Relaxed surfaces of NiAl4Zn (P4/mmm)

Miller indices refer to the conventional cell with roughly a = 2.8 Å, c = 10.8 Å. A slab's termination, or an adsorbate's site, needn't be the most stable one. Unless it was free, the lattice is the bulk crystal's, which may come from another functional.

A (001) slab (4 Al, 1 Ni and 1 Zn atoms), relaxed in r2SCAN with the first 2 atoms held:
6
Lattice="2.7739 0 0 0 2.7739 0 0 0 23.2055" pbc="T T F"
Al 1.387 1.387 11.075
Ni 0 0 12.61
Zn 1.387 1.387 7.043
Al 0 0 8.987
Al 1.387 1.387 14.141
Al 0 0 16.242

A (205) slab (40 Al, 10 Ni and 10 Zn atoms), relaxed in r2SCAN:
60
Lattice="2.7739 0 0 0 25.068 0 0 0 26.4169" pbc="T T F"
Zn 1.387 4.105 7.234
Al 0 14.293 7.336
Al 0 1.86 7.549
Al 1.387 11.912 7.696
Al 1.387 24.534 7.741
Ni 0 10.069 8.405
Ni 0 22.662 8.395
Al 1.387 20.712 8.744
Al 1.387 8.116 8.777
Al 0 5.665 8.942
Al 0 18.306 9.037
Zn 1.387 15.878 9.109
Zn 1.387 3.065 9.689
Al 0 13.299 9.833
Al 0 0.691 10.032
Al 1.387 10.821 10.234
Al 1.387 23.35 10.257
Ni 0 8.84 10.805
Ni 0 21.386 10.798
Al 1.387 6.869 11.255
Al 1.387 19.428 11.269
Al 0 16.977 11.432
Al 0 4.432 11.563
Zn 1.387 14.631 11.736
Zn 1.387 1.908 12.11
Al 0 12.096 12.349
Al 0 24.593 12.512
Al 1.387 9.606 12.698
Al 1.387 22.141 12.72
Ni 0 7.623 13.208
Ni 0 20.157 13.208
Al 1.387 5.64 13.719
Al 1.387 18.172 13.697
Al 0 15.72 13.904
Al 0 3.15 14.068
Zn 1.387 13.337 14.306
Zn 1.387 0.615 14.681
Al 0 10.814 14.853
Al 0 23.337 14.984
Al 1.387 20.885 15.148
Al 1.387 8.377 15.162
Ni 0 6.406 15.611
Ni 0 18.927 15.619
Al 1.387 4.425 16.183
Al 1.387 16.963 16.16
Al 0 14.555 16.385
Al 0 1.946 16.584
Zn 1.387 12.18 16.728
Zn 1.387 24.436 17.308
Al 0 22.008 17.38
Al 0 9.581 17.475
Al 1.387 7.129 17.64
Al 1.387 19.602 17.673
Ni 0 5.177 18.012
Ni 0 17.651 18.022
Al 1.387 3.334 18.721
Al 1.387 15.78 18.676
Al 0 13.386 18.867
Al 0 0.953 19.081
Zn 1.387 11.141 19.183

A (001) slab (16 Al, 4 Ni and 4 Zn atoms), relaxed in r2SCAN:
24
Lattice="2.7739 0 0 0 11.0956 0 0 0 25.2193" pbc="T T F"
Zn 1.387 7.023 7.212
Zn 1.387 9.621 7.212
Al 0 0.065 8.952
Al 0 2.774 9.005
Al 0 5.482 8.952
Al 0 8.322 9.164
Al 1.387 1.414 11.11
Al 1.387 4.134 11.11
Al 1.387 6.886 11.083
Al 1.387 9.757 11.083
Ni 0 8.322 12.541
Ni 0 0 12.61
Ni 0 5.548 12.61
Ni 0 2.774 12.678
Al 1.387 1.339 14.137
Al 1.387 4.209 14.137
Al 1.387 6.961 14.11
Al 1.387 9.682 14.11
Al 0 2.774 16.056
Al 0 8.322 16.214
Al 0 5.613 16.267
Al 0 11.03 16.267
Zn 1.387 1.475 18.008
Zn 1.387 4.073 18.008
